Relaxed crystal structures

MnCoH (P4/mmm), relaxed in PBE:
{"group": "P4/mmm", "cell": {"a": 2.662, "c": 3.487}, "sites": [["Mn", "1a", 0, 0, 0], ["Co", "1d", 0.5, 0.5, 0.5], ["H", "1c", 0.5, 0.5, 0]]}

VFe2Co3H3 (P31m), relaxed in r2SCAN:
{"group": "P31m", "cell": {"a": 4.494, "c": 4.213}, "sites": [["V", "1a", 0, 0, 0], ["Fe", "2b", "1/3", "2/3", 0.0032], ["Co", "3c", 0.3334, 0, 0.5334], ["H", "3c", 0.6591, 0, 0.2849]]}
